Relaxed structures: P-62m Pd2Si(0001) on Pnma Sr2Sn(100)

3 cells of Pd2Si(0001) on 2 of Sr2Sn(100), with [1-100] along [010]; the film is strained by +3.9% and −4.5% in the plane and +1.0% along its normal. The learned potential PET-MAD placed the film on the substrate, for up to three pairs of terminations. DFT then relaxed up to 6 Å on each side of the interface, with the rest of the substrate held and the rest of the film rigid, and the same atoms of each slab alone.

The interface (72 Pd, 36 Si, 24 Sn and 48 Sr atoms), relaxed in r2SCAN+rVV10:
180
Lattice="-10.7009 0 0 -5.3505 -10.0776 0 0 0 51.2" pbc="T T F"
Sr -9.36 -1.878 6.821
Sr -4.01 -1.878 6.821
Sr -9.365 -5.954 7.302
Sr -4.014 -5.954 7.302
Sn -12.034 -3.84 8.088
Sn -6.684 -3.84 8.088
Sn -14.71 -8.951 8.538
Sn -9.36 -8.951 8.538
Sr -6.685 -0.581 9.256
Sr -1.334 -0.581 9.256
Sr -12.033 -6.836 10.229
Sr -6.683 -6.836 10.229
Sr -9.356 -3.217 10.683
Sr -4.005 -3.217 10.683
Sr -14.714 -9.335 11.847
Sr -9.363 -9.335 11.847
Sn -9.363 -6.116 12.645
Sn -4.013 -6.116 12.645
Sn -6.688 -1.077 12.626
Sn -1.338 -1.077 12.626
Sr -12.038 -4.296 13.423
Sr -6.688 -4.296 13.423
Sr -12.038 -8.253 14.553
Sr -6.688 -8.253 14.553
Sr -9.363 -1.824 14.911
Sr -4.013 -1.824 14.911
Sr -9.363 -5.782 16.041
Sr -4.013 -5.782 16.041
Sn -14.714 -9 16.839
Sn -9.363 -9 16.839
Sn -12.038 -3.962 16.82
Sn -6.688 -3.962 16.82
Sr -6.688 -0.743 17.617
Sr -1.338 -0.743 17.617
Sr -12.038 -6.863 18.748
Sr -6.688 -6.863 18.748
Sr -9.363 -3.214 19.105
Sr -4.013 -3.214 19.105
Sr -14.714 -9.335 20.236
Sr -9.363 -9.335 20.236
Sn -9.363 -6.116 21.033
Sn -4.013 -6.116 21.033
Sn -6.688 -1.077 21.014
Sn -1.338 -1.077 21.014
Sr -12.038 -4.296 21.811
Sr -6.688 -4.296 21.811
Sr -12.038 -8.253 22.942
Sr -6.688 -8.253 22.942
Sr -9.363 -1.824 23.299
Sr -4.013 -1.824 23.299
Sr -9.363 -5.782 24.43
Sr -4.013 -5.782 24.43
Sn -14.714 -9 25.227
Sn -9.363 -9 25.227
Sn -12.038 -3.962 25.208
Sn -6.688 -3.962 25.208
Sr -6.71 -0.749 25.999
Sr -1.321 -0.727 26.042
Sr -12.094 -6.924 27.137
Sr -6.599 -6.882 27.11
Sr -3.982 -3.151 27.392
Sr -9.472 -3.441 27.502
Sr -14.684 -9.523 28.664
Sr -9.28 -9.058 28.771
Sn -4.012 -6.276 29.224
Sn -6.444 -0.915 29.236
Sn -1.358 -0.993 29.359
Sn -9.387 -5.893 29.954
Pd -8.695 -2.124 29.957
Sr -12.465 -3.988 30.337
Sr -6.284 -4.012 30.284
Pd -4.006 -1.581 30.28
Sr -12.308 -8.116 31.253
Sr -6.47 -8.135 31.282
Si -4.042 -6.285 31.937
Si -9.438 -3.208 31.886
Si -9.425 -9.99 32.05
Pd -6.217 -1.139 32.007
Pd -9.398 -7.58 32.114
Pd -1.944 -1.132 32.071
Pd -9.518 -0.636 32.108
Pd -10.853 -5.135 32.238
Pd -7.937 -5.099 32.261
Pd -4.069 -3.896 32.321
Pd -14.768 -8.328 33.615
Pd -13.25 -5.786 33.735
Pd -5.577 -5.806 33.729
Pd -10.845 -2.551 33.742
Pd -8.031 -2.522 33.739
Si -7.767 -0.052 33.722
Si -5.848 -3.34 33.832
Si -0.426 -0.034 33.813
Pd -10.906 -9.184 33.893
Pd -7.984 -9.178 33.927
Si -2.339 -3.303 33.877
Pd -4.112 -1.65 33.875
Si -11.127 -6.798 34.066
Si -7.71 -6.794 34.087
Pd -9.422 -5.168 34.459
Si -4.074 -6.677 35.542
Pd -6.152 -7.956 35.612
Pd -12.677 -7.91 35.624
Pd -7.099 -4.408 35.638
Pd -4.083 -4.067 35.587
Si -9.429 -3.177 35.641
Pd -6.33 -1.178 35.611
Pd -1.867 -1.203 35.608
Pd -9.421 -0.653 35.552
Pd -9.437 -7.524 35.742
Pd -11.749 -4.418 35.652
Si -4.098 -0.04 35.672
Pd -10.85 -9.173 37.405
Pd -8.017 -9.174 37.405
Pd -14.782 -8.488 37.404
Si -11.19 -6.746 37.403
Si -7.674 -6.747 37.406
Pd -13.367 -5.814 37.405
Pd -5.5 -5.813 37.405
Pd -9.432 -5.129 37.404
Si -5.84 -3.387 37.403
Si -2.324 -3.388 37.406
Pd -10.85 -2.454 37.405
Pd -8.017 -2.455 37.405
Pd -4.082 -1.77 37.404
Si -7.674 -0.029 37.406
Si -0.489 -0.028 37.403
Si -9.433 -10.076 39.169
Pd -12.636 -7.948 39.167
Pd -6.233 -7.941 39.168
Pd -9.429 -7.408 39.169
Si -4.082 -6.717 39.169
Pd -11.584 -4.581 39.168
Pd -7.286 -4.588 39.167
Pd -4.079 -4.049 39.169
Si -9.433 -3.358 39.169
Pd -6.234 -1.222 39.168
Pd -1.935 -1.229 39.167
Pd -9.429 -0.69 39.169
Pd -10.847 -9.168 40.928
Pd -8.019 -9.169 40.928
Pd -14.783 -8.471 40.917
Si -11.192 -6.73 40.86
Si -7.672 -6.732 40.869
Pd -13.369 -5.81 40.928
Pd -5.497 -5.809 40.928
Pd -9.432 -5.111 40.917
Si -5.842 -3.371 40.86
Si -2.322 -3.373 40.869
Pd -8.019 -2.451 40.928
Pd -10.847 -2.45 40.928
Pd -4.082 -1.752 40.917
Si -7.672 -0.014 40.869
Si -0.491 -0.012 40.86
Pd -9.436 -7.404 42.637
Pd -4.085 -4.045 42.637
Pd -9.436 -0.686 42.637
Pd -12.675 -7.923 42.672
Pd -6.188 -7.929 42.671
Pd -11.538 -4.57 42.671
Pd -7.325 -4.564 42.672
Pd -6.188 -1.21 42.671
Pd -1.974 -1.205 42.672
Si -9.432 -10.019 42.764
Si -4.082 -6.66 42.764
Si -9.432 -3.3 42.764
Si -13.012 -10.034 44.147
Si -7.662 -6.675 44.147
Si -2.311 -3.316 44.147
Si -5.854 -10.032 44.154
Si -11.204 -6.673 44.154
Si -5.854 -3.314 44.154
Pd -10.889 -9.065 44.418
Pd -7.98 -9.064 44.42
Pd -14.783 -8.489 44.405
Pd -13.33 -5.705 44.42
Pd -5.538 -5.705 44.418
Pd -9.432 -5.13 44.405
Pd -10.889 -2.346 44.418
Pd -7.98 -2.345 44.42
Pd -4.082 -1.771 44.405

The strained slab of P-62m Pd2Si(0001) alone (72 Pd and 36 Si atoms), relaxed in r2SCAN+rVV10:
108
Lattice="-10.7009 0 0 -5.3505 -10.0776 0 0 0 25.6" pbc="T T F"
Si -9.439 -10.074 6.672
Si -4.089 -6.714 6.672
Si -9.439 -3.355 6.672
Pd -12.726 -7.984 6.771
Pd -6.14 -7.977 6.777
Pd -9.435 -7.536 6.766
Pd -11.491 -4.617 6.777
Pd -7.376 -4.624 6.771
Pd -4.084 -4.176 6.766
Pd -6.14 -1.259 6.777
Pd -2.025 -1.265 6.771
Pd -9.435 -0.817 6.767
Si -11.187 -6.774 8.245
Si -5.836 -3.415 8.245
Si -0.486 -0.055 8.246
Si -7.681 -6.778 8.251
Si -2.33 -3.419 8.251
Si -7.681 -0.06 8.251
Pd -10.87 -9.196 8.435
Pd -7.997 -9.199 8.431
Pd -13.348 -5.84 8.431
Pd -5.52 -5.836 8.435
Pd -10.87 -2.477 8.435
Pd -7.997 -2.481 8.431
Pd -14.783 -8.533 8.477
Pd -9.433 -5.174 8.476
Pd -4.082 -1.815 8.477
Pd -12.573 -7.871 10.19
Pd -6.291 -7.871 10.191
Pd -9.431 -7.422 10.193
Si -4.082 -6.726 10.175
Pd -11.641 -4.512 10.191
Pd -7.223 -4.512 10.19
Pd -4.08 -4.062 10.193
Si -9.432 -3.367 10.174
Pd -6.29 -1.153 10.191
Pd -1.873 -1.153 10.19
Pd -9.431 -0.703 10.193
Si -4.082 -0.008 10.175
Pd -10.85 -9.17 11.928
Pd -8.017 -9.171 11.927
Pd -14.783 -8.486 11.926
Si -11.19 -6.743 11.925
Si -7.675 -6.745 11.928
Pd -13.368 -5.812 11.927
Pd -5.5 -5.811 11.928
Pd -9.432 -5.127 11.926
Si -5.84 -3.384 11.925
Si -2.324 -3.386 11.928
Pd -10.85 -2.452 11.928
Pd -8.017 -2.453 11.927
Pd -4.082 -1.767 11.926
Si -7.675 -0.026 11.928
Si -0.49 -0.025 11.925
Si -9.433 -10.074 13.691
Pd -12.637 -7.945 13.69
Pd -6.234 -7.938 13.691
Pd -9.43 -7.405 13.691
Si -4.083 -6.715 13.691
Pd -11.584 -4.579 13.691
Pd -7.286 -4.586 13.69
Pd -4.079 -4.046 13.691
Si -9.433 -3.355 13.691
Pd -6.234 -1.22 13.691
Pd -1.936 -1.227 13.69
Pd -9.43 -0.687 13.691
Pd -14.783 -8.468 15.439
Si -11.192 -6.728 15.383
Si -7.672 -6.73 15.391
Pd -9.433 -5.109 15.439
Si -5.842 -3.368 15.383
Si -2.322 -3.37 15.391
Pd -4.082 -1.75 15.439
Si -7.672 -0.011 15.391
Si -0.492 -0.009 15.383
Pd -10.847 -9.166 15.45
Pd -8.019 -9.167 15.45
Pd -13.37 -5.807 15.45
Pd -5.497 -5.807 15.45
Pd -10.847 -2.447 15.45
Pd -8.019 -2.448 15.45
Pd -12.676 -7.921 17.194
Pd -6.188 -7.926 17.194
Pd -9.436 -7.402 17.159
Pd -11.538 -4.567 17.194
Pd -7.325 -4.561 17.194
Pd -4.086 -4.042 17.159
Pd -6.188 -1.208 17.194
Pd -1.975 -1.202 17.194
Pd -9.436 -0.683 17.159
Si -9.433 -10.016 17.287
Si -4.082 -6.657 17.287
Si -9.433 -3.298 17.287
Si -13.013 -10.032 18.669
Si -5.854 -10.03 18.676
Si -11.205 -6.671 18.676
Si -7.662 -6.673 18.669
Si -5.854 -3.312 18.676
Si -2.312 -3.313 18.669
Pd -10.889 -9.062 18.94
Pd -7.98 -9.061 18.942
Pd -14.783 -8.487 18.927
Pd -13.33 -5.702 18.942
Pd -5.539 -5.703 18.94
Pd -9.433 -5.128 18.927
Pd -10.889 -2.344 18.94
Pd -7.98 -2.343 18.942
Pd -4.082 -1.768 18.927

The interface (72 Pd, 36 Si, 24 Sn and 48 Sr atoms), relaxed in r2SCAN+rVV10:
180
Lattice="-10.7009 0 0 -5.3505 -10.0776 0 0 0 51.2" pbc="T T F"
Sr -9.36 -1.878 6.604
Sr -4.01 -1.878 6.604
Sr -9.365 -5.954 7.085
Sr -4.014 -5.954 7.085
Sn -12.034 -3.84 7.871
Sn -6.684 -3.84 7.871
Sn -14.71 -8.951 8.321
Sn -9.36 -8.951 8.321
Sr -6.685 -0.581 9.039
Sr -1.334 -0.581 9.039
Sr -12.033 -6.836 10.012
Sr -6.683 -6.836 10.012
Sr -9.356 -3.217 10.466
Sr -4.005 -3.217 10.466
Sr -14.714 -9.335 11.63
Sr -9.363 -9.335 11.63
Sn -9.363 -6.116 12.428
Sn -4.013 -6.116 12.428
Sn -6.688 -1.077 12.408
Sn -1.338 -1.077 12.408
Sr -12.038 -4.296 13.206
Sr -6.688 -4.296 13.206
Sr -12.038 -8.253 14.336
Sr -6.688 -8.253 14.336
Sr -9.363 -1.824 14.694
Sr -4.013 -1.824 14.694
Sr -9.363 -5.782 15.824
Sr -4.013 -5.782 15.824
Sn -14.714 -9 16.622
Sn -9.363 -9 16.622
Sn -12.038 -3.962 16.602
Sn -6.688 -3.962 16.602
Sr -6.688 -0.743 17.4
Sr -1.338 -0.743 17.4
Sr -12.038 -6.863 18.53
Sr -6.688 -6.863 18.53
Sr -9.363 -3.214 18.888
Sr -4.013 -3.214 18.888
Sr -14.714 -9.335 20.019
Sr -9.363 -9.335 20.019
Sn -9.363 -6.116 20.816
Sn -4.013 -6.116 20.816
Sn -6.688 -1.077 20.797
Sn -1.338 -1.077 20.797
Sr -12.038 -4.296 21.594
Sr -6.688 -4.296 21.594
Sr -12.038 -8.253 22.725
Sr -6.688 -8.253 22.725
Sr -9.363 -1.824 23.082
Sr -4.013 -1.824 23.082
Sr -9.363 -5.782 24.213
Sr -4.013 -5.782 24.213
Sn -14.714 -9 25.01
Sn -9.363 -9 25.01
Sn -12.038 -3.962 24.991
Sn -6.688 -3.962 24.991
Sr -1.403 -0.742 25.861
Sr -6.659 -0.759 25.97
Sr -11.959 -6.961 26.754
Sr -6.789 -6.978 26.782
Sr -3.917 -3.327 27.122
Sr -9.373 -3.28 27.386
Sr -14.797 -9.432 28.437
Sn -9.425 -6.388 28.991
Sn -3.985 -6.186 29.001
Sn -1.378 -1.151 29.011
Sr -12.148 -4.19 29.803
Sn -7.345 -1.26 29.83
Sr -4.247 -0.185 29.806
Sr -6.462 -4.345 30.082
Sr -6.803 -8.017 30.319
Sr -12.072 -7.782 30.511
Si -9.235 -6.57 31.766
Pd -1.873 -1.312 31.872
Pd -3.431 -5.445 31.978
Pd -8.664 -2.491 31.976
Si -8.982 -0.17 32.023
Si -3.7 -2.971 32.134
Pd -5.859 -1.961 32.125
Pd -11.191 -5.352 32.375
Si -10.944 -2.953 32.414
Pd -8.843 -8.877 32.463
Pd -5.461 -8.918 32.593
Si -5.566 -6.309 32.623
Pd -7.567 -5.12 32.619
Pd -13.037 -8.42 32.932
Si -10.954 -9.756 33.039
Si -7.213 -9.889 33.943
Pd -5.122 -4.152 33.881
Pd -2.111 -3.656 33.929
Pd -10.603 -7.524 34.023
Si -12.768 -6.192 33.965
Si -7.331 -3.095 33.966
Pd -10.511 -1.2 33.989
Pd -3.919 -1.215 33.953
Pd -9.616 -4.073 34.132
Pd -7.51 -0.672 34.09
Pd -7.237 -7.277 34.197
Pd -4.302 -7.268 34.291
Pd -8.794 -8.988 35.76
Pd -5.874 -8.996 35.828
Pd -12.704 -8.21 35.804
Si -9.087 -6.529 35.764
Pd -11.267 -5.523 35.824
Pd -7.343 -4.851 35.777
Pd -5.902 -2.197 35.802
Pd -1.933 -1.47 35.845
Si -14.415 -9.875 35.919
Si -10.96 -9.86 35.889
Pd -3.366 -5.41 35.896
Si -3.717 -3.043 35.92
Pd -8.732 -2.216 35.935
Si -10.929 -3.106 35.973
Si -5.592 -6.409 36.071
Si -7.327 -9.81 37.606
Pd -10.53 -7.682 37.605
Pd -4.128 -7.675 37.605
Pd -7.324 -7.142 37.606
Si -12.677 -6.451 37.606
Pd -9.478 -4.316 37.605
Pd -5.18 -4.323 37.605
Pd -12.674 -3.783 37.606
Si -7.327 -3.092 37.606
Pd -10.53 -0.963 37.605
Pd -4.128 -0.956 37.605
Pd -7.323 -0.424 37.606
Si -14.435 -9.839 39.368
Si -10.919 -9.841 39.371
Pd -8.744 -8.907 39.37
Pd -5.911 -8.908 39.37
Pd -12.677 -8.223 39.369
Si -9.084 -6.48 39.368
Si -5.569 -6.481 39.371
Pd -11.262 -5.548 39.37
Pd -3.394 -5.548 39.37
Pd -7.326 -4.863 39.369
Si -10.919 -3.122 39.371
Si -3.734 -3.121 39.368
Pd -8.744 -2.188 39.37
Pd -5.911 -2.189 39.37
Pd -1.976 -1.504 39.369
Si -7.327 -9.832 41.107
Pd -10.487 -7.643 41.097
Pd -4.165 -7.647 41.1
Pd -7.328 -7.141 41.105
Si -12.678 -6.473 41.107
Pd -9.515 -4.287 41.1
Pd -5.136 -4.284 41.097
Pd -12.679 -3.781 41.105
Si -7.327 -3.113 41.107
Pd -10.487 -0.925 41.097
Pd -4.165 -0.928 41.1
Pd -7.328 -0.422 41.105
Pd -8.758 -8.936 42.846
Pd -5.897 -8.938 42.848
Pd -12.674 -8.264 42.829
Pd -11.247 -5.579 42.848
Pd -3.408 -5.577 42.846
Pd -7.324 -4.905 42.829
Pd -8.758 -2.217 42.846
Pd -5.897 -2.22 42.848
Pd -1.973 -1.546 42.829
Si -14.429 -9.865 43.038
Si -10.923 -9.87 43.037
Si -9.079 -6.506 43.038
Si -5.573 -6.511 43.037
Si -10.923 -3.151 43.037
Si -3.728 -3.147 43.038
Pd -14.742 -7.72 44.511
Pd -10.611 -7.719 44.512
Pd -7.327 -7.29 44.531
Pd -9.392 -4.361 44.511
Pd -5.26 -4.36 44.512
Pd -12.677 -3.93 44.531
Pd -10.611 -1.001 44.512
Pd -4.041 -1.002 44.511
Pd -7.327 -0.571 44.531
Si -7.327 -9.813 44.637
Si -12.677 -6.454 44.637
Si -7.327 -3.095 44.637

The strained slab of P-62m Pd2Si(0001) alone (72 Pd and 36 Si atoms), relaxed in r2SCAN+rVV10:
108
Lattice="-10.7009 0 0 -5.3505 -10.0776 0 0 0 25.6" pbc="T T F"
Pd -8.812 -8.777 6.667
Pd -5.899 -8.785 6.658
Pd -12.704 -8.222 6.688
Pd -11.248 -5.426 6.663
Pd -3.461 -5.417 6.667
Pd -7.354 -4.865 6.69
Pd -8.811 -2.059 6.664
Pd -5.899 -2.066 6.663
Pd -2.002 -1.506 6.693
Si -10.929 -9.751 6.942
Si -14.477 -9.746 6.942
Si -5.577 -6.392 6.938
Si -10.927 -3.032 6.943
Si -9.127 -6.388 6.953
Si -3.777 -3.028 6.955
Si -7.355 -9.74 8.32
Si -12.708 -6.383 8.32
Si -7.358 -3.022 8.321
Pd -10.593 -7.645 8.39
Pd -4.122 -7.645 8.396
Pd -7.343 -7.113 8.444
Pd -9.472 -4.285 8.398
Pd -5.243 -4.286 8.391
Pd -1.994 -3.754 8.445
Pd -10.587 -0.92 8.389
Pd -4.122 -0.924 8.398
Pd -7.349 -0.394 8.444
Pd -8.777 -8.889 10.138
Pd -5.937 -8.901 10.144
Pd -12.705 -8.184 10.149
Pd -11.287 -5.543 10.143
Pd -3.427 -5.53 10.138
Pd -7.355 -4.825 10.149
Pd -8.778 -2.172 10.139
Pd -5.937 -2.182 10.142
Pd -2.003 -1.466 10.147
Si -10.948 -9.811 10.244
Si -9.11 -6.451 10.249
Si -5.598 -6.452 10.245
Si -10.948 -3.094 10.245
Si -3.76 -3.091 10.249
Si -14.461 -9.809 10.251
Si -7.354 -9.796 11.912
Pd -10.557 -7.667 11.911
Pd -4.155 -7.66 11.912
Pd -7.351 -7.128 11.912
Si -12.704 -6.437 11.912
Pd -9.505 -4.301 11.912
Pd -5.207 -4.308 11.911
Pd -2 -3.768 11.912
Si -7.354 -3.078 11.912
Pd -10.557 -0.949 11.911
Pd -4.155 -0.942 11.912
Pd -7.351 -0.409 11.912
Si -14.462 -9.825 13.674
Si -10.946 -9.826 13.677
Pd -8.771 -8.892 13.676
Pd -5.938 -8.893 13.676
Pd -12.704 -8.208 13.675
Si -9.111 -6.465 13.674
Si -5.596 -6.467 13.677
Pd -11.289 -5.534 13.676
Pd -3.421 -5.533 13.676
Pd -7.353 -4.849 13.675
Si -10.946 -3.108 13.677
Si -3.761 -3.106 13.674
Pd -8.771 -2.174 13.676
Pd -5.938 -2.175 13.676
Pd -2.003 -1.49 13.675
Si -7.354 -9.817 15.413
Pd -10.514 -7.629 15.403
Pd -4.192 -7.632 15.406
Pd -7.356 -7.126 15.411
Si -12.705 -6.458 15.413
Pd -9.543 -4.273 15.406
Pd -5.164 -4.269 15.403
Pd -2.005 -3.767 15.411
Si -7.354 -3.099 15.413
Pd -10.514 -0.91 15.403
Pd -4.192 -0.914 15.406
Pd -7.356 -0.407 15.411
Pd -12.701 -8.25 17.135
Pd -7.351 -4.891 17.135
Pd -2 -1.531 17.135
Pd -8.785 -8.921 17.152
Pd -5.924 -8.924 17.154
Pd -11.275 -5.564 17.154
Pd -3.435 -5.562 17.152
Pd -8.786 -2.203 17.152
Pd -5.924 -2.205 17.154
Si -14.456 -9.85 17.344
Si -10.951 -9.855 17.343
Si -9.106 -6.491 17.344
Si -5.6 -6.496 17.343
Si -10.951 -3.137 17.343
Si -3.755 -3.132 17.344
Pd -14.77 -7.706 18.817
Pd -10.638 -7.705 18.818
Pd -7.354 -7.275 18.837
Pd -9.419 -4.346 18.817
Pd -5.288 -4.345 18.818
Pd -12.705 -3.916 18.837
Pd -10.638 -0.986 18.818
Pd -4.069 -0.987 18.817
Pd -7.354 -0.556 18.837
Si -7.354 -9.799 18.944
Si -12.704 -6.44 18.944
Si -7.354 -3.08 18.944
